Relaxed structures: Cmcm FeAl6(100) on Fm-3m Cu(110)

1 cell of FeAl6(100) on 6 of Cu(110), with [010] along [1-1-1]; the film is strained by +0.9% and −3.2% in the plane and +0.9% along its normal. The learned potential PET-MAD placed the film on the substrate, for up to three pairs of terminations. DFT then relaxed up to 6 Å on each side of the interface, with the rest of the substrate held and the rest of the film rigid, and the same atoms of each slab alone.

The interface (48 Al, 60 Cu and 8 Fe atoms), relaxed in r2SCAN+rVV10:
116
Lattice="5.0479 3.5694 0 -5.0479 7.1388 0 0 0 40.32" pbc="T T F"
Cu -1.258 1.783 7.142
Cu 1.266 1.783 7.142
Cu -3.782 5.352 7.142
Cu -1.258 5.352 7.142
Cu 1.266 5.352 7.142
Cu -1.258 8.921 7.142
Cu -2.52 3.568 8.277
Cu 0.004 3.568 8.277
Cu 2.528 3.568 8.277
Cu -5.044 7.137 8.277
Cu -2.52 7.137 8.277
Cu 0.004 7.137 8.277
Cu -1.257 1.785 9.574
Cu 1.267 1.785 9.574
Cu -3.781 5.354 9.574
Cu -1.257 5.354 9.574
Cu 1.267 5.354 9.574
Cu -1.257 8.924 9.574
Cu 0.001 0 10.809
Cu -2.523 3.569 10.809
Cu 0.001 3.569 10.809
Cu 2.525 3.569 10.809
Cu -2.523 7.139 10.809
Cu 0.001 7.139 10.809
Cu -1.262 1.785 12.047
Cu 1.262 1.785 12.047
Cu -3.786 5.354 12.047
Cu -1.262 5.354 12.047
Cu 1.262 5.354 12.047
Cu -1.262 8.924 12.047
Cu 0.004 0.006 13.299
Cu -2.52 3.564 13.312
Cu -0.001 3.57 13.309
Cu 2.525 3.578 13.299
Cu -2.526 7.133 13.291
Cu 0.002 7.131 13.302
Cu 1.263 1.798 14.544
Cu -1.259 8.926 14.521
Cu 1.266 8.911 14.542
Cu -1.254 1.786 14.573
Cu -1.262 5.348 14.57
Cu 1.262 5.351 14.551
Cu -0.009 3.574 15.844
Cu 2.524 3.572 15.802
Cu -5.031 7.132 15.791
Cu -2.517 7.149 15.764
Cu 0.007 7.133 15.806
Cu 2.531 7.127 15.841
Cu 1.224 1.79 17.03
Cu -3.739 5.357 17.034
Cu -1.233 8.94 17.008
Cu 1.265 5.343 17.067
Cu 3.777 5.325 17.102
Cu -1.25 5.357 17.11
Cu -2.559 7.21 18.216
Cu 2.462 3.477 18.323
Cu -4.988 7.079 18.32
Cu 0.071 7.217 18.306
Cu -0.045 3.522 18.439
Cu -2.48 3.588 18.4
Al 1.191 5.386 19.58
Al -1.197 8.914 19.553
Al 3.735 5.016 19.684
Al -1.383 5.768 19.662
Al 1.287 1.612 19.764
Al -4.01 6.106 20.701
Al -2.636 3.845 20.888
Al -0.091 3.445 21.004
Fe 2.27 3.485 20.978
Fe 0.099 7.307 21.007
Al -1.489 8.844 22.105
Al 1.265 5.423 22.226
Al 3.971 4.56 22.289
Al -1.501 6.07 22.306
Al 1.38 2.83 23.211
Al -3.764 7.219 23.216
Al 0.93 8.033 23.205
Al -1.415 3.532 23.321
Fe -0.236 1.636 24.607
Al 4.033 2.967 24.554
Al 2.46 5.046 24.614
Fe -2.379 5.463 24.63
Al -0.011 5.551 24.588
Al -1.525 7.664 24.604
Al -1.302 3.539 25.908
Al -3.823 7.107 25.907
Al 1.433 2.8 25.961
Al 1.01 7.853 25.961
Al 3.961 4.579 26.95
Al 1.228 5.327 27.006
Al -1.51 6.067 26.951
Al -1.303 8.892 27.004
Al 1.428 1.211 28.314
Al -0.06 3.316 28.313
Fe 2.305 3.408 28.314
Al -2.536 3.768 28.316
Al -4.03 5.864 28.313
Fe 0.144 7.237 28.314
Al 1.216 5.323 29.649
Al -1.298 8.897 29.649
Al 3.912 4.558 29.72
Al -1.476 6.105 29.723
Al 1.418 2.783 30.603
Al 1.028 7.86 30.609
Al -1.298 3.548 30.714
Al -3.834 7.106 30.716
Fe -0.26 1.609 31.913
Fe -2.348 5.479 31.919
Al 3.897 3.003 32.262
Al 2.438 5.06 32.261
Al -0.003 5.606 32.267
Al -1.466 7.661 32.264
Al 1.373 2.748 33.231
Al 1.064 7.91 33.242
Al -1.302 3.546 33.274
Al -3.83 7.114 33.278

The strained slab of Cmcm FeAl6(100) alone (48 Al and 8 Fe atoms), relaxed in r2SCAN+rVV10:
56
Lattice="5.0479 3.5694 0 -5.0479 7.1388 0 0 0 26.88" pbc="T T F"
Al 3.658 4.82 6.636
Al 0.968 5.4 6.636
Al -1.629 6.442 6.638
Al -1.274 9.166 6.631
Al 1.257 1.36 7.143
Al -2.61 3.982 7.161
Al -0.201 3.361 7.843
Al -4.018 6.025 7.846
Fe 2.175 3.462 7.93
Fe 0.149 7.383 7.932
Al 1.37 5.514 9.141
Al -1.52 8.825 9.137
Al 3.989 4.501 9.243
Al -1.436 6.018 9.244
Al 1.286 2.888 10.138
Al 0.986 8.031 10.138
Al -1.468 3.497 10.229
Al -3.719 7.26 10.23
Al 4.019 2.961 11.524
Al 0.006 5.476 11.526
Fe -0.218 1.62 11.591
Al 2.479 5.034 11.573
Fe -2.365 5.456 11.592
Al -1.434 7.62 11.572
Al 1.455 2.779 12.925
Al -1.28 3.518 12.872
Al -3.801 7.086 12.871
Al 1.032 7.832 12.925
Al 3.983 4.558 13.914
Al -1.487 6.047 13.914
Al 1.25 5.307 13.97
Al -1.281 8.871 13.968
Al 1.45 1.19 15.278
Al -0.038 3.295 15.277
Fe 2.327 3.388 15.278
Al -2.514 3.747 15.28
Al -4.008 5.843 15.277
Fe 0.166 7.216 15.278
Al 1.238 5.303 16.613
Al -1.276 8.876 16.613
Al 3.934 4.537 16.683
Al -1.454 6.085 16.687
Al 1.44 2.763 17.567
Al 1.05 7.839 17.572
Al -1.276 3.528 17.677
Al -3.812 7.085 17.68
Fe -0.238 1.588 18.877
Fe -2.326 5.458 18.883
Al 3.919 2.982 19.226
Al 2.461 5.039 19.225
Al 0.02 5.585 19.231
Al -1.444 7.64 19.227
Al 1.396 2.728 20.195
Al -1.28 3.526 20.238
Al -3.808 7.093 20.242
Al 1.086 7.889 20.206
